Relaxed crystal structures

CuPd(CN)4 (Cmcm), relaxed in r2SCAN+rVV10:
{"group": "Cmcm", "cell": {"a": 10.107, "b": 10.141, "c": 6.25}, "sites": [["Cu", "4c", 0, 0.0973, 0.25], ["Pd", "4c", 0, 0.5961, 0.25], ["C", "4c", 0, 0.4014, 0.25], ["C", "4c", 0, 0.7916, 0.25], ["C", "8g", 0.1959, 0.5966, 0.25], ["N", "4c", 0, 0.2873, 0.25], ["N", "4c", 0, 0.9059, 0.25], ["N", "8g", 0.1898, 0.0971, 0.25]]}

NiAu(CN)4 (Cmcm), relaxed in r2SCAN+rVV10:
{"group": "Cmcm", "cell": {"a": 10.107, "b": 10.255, "c": 6.284}, "sites": [["Au", "4c", 0, 0.0787, 0.25], ["Ni", "4c", 0, 0.5784, 0.25], ["C", "4c", 0, 0.4, 0.25], ["C", "4c", 0, 0.7571, 0.25], ["C", "8g", 0.1811, 0.5793, 0.25], ["N", "4c", 0, 0.287, 0.25], ["N", "4c", 0, 0.8702, 0.25], ["N", "8g", 0.2044, 0.0798, 0.25]]}

CuPt(CN)4 (Cmcm), relaxed in r2SCAN+rVV10:
{"group": "Cmcm", "cell": {"a": 10.095, "b": 10.115, "c": 6.406}, "sites": [["Cu", "4c", 0, 0.0796, 0.25], ["Pt", "4c", 0, 0.5784, 0.25], ["C", "4c", 0, 0.3836, 0.25], ["C", "4c", 0, 0.7736, 0.25], ["C", "8g", 0.1954, 0.579, 0.25], ["N", "4c", 0, 0.2692, 0.25], ["N", "4c", 0, 0.8882, 0.25], ["N", "8g", 0.1901, 0.0795, 0.25]]}

AgNi(CN)4 (Cmcm), relaxed in r2SCAN+rVV10:
{"group": "Cmcm", "cell": {"a": 10.172, "b": 10.241, "c": 6.074}, "sites": [["Ag", "4c", 0, 0.1158, 0.25], ["Ni", "4c", 0, 0.6153, 0.25], ["C", "4c", 0, 0.4366, 0.25], ["C", "4c", 0, 0.794, 0.25], ["C", "8g", 0.1802, 0.6154, 0.25], ["N", "4c", 0, 0.3233, 0.25], ["N", "4c", 0, 0.9074, 0.25], ["N", "8g", 0.206, 0.1156, 0.25]]}
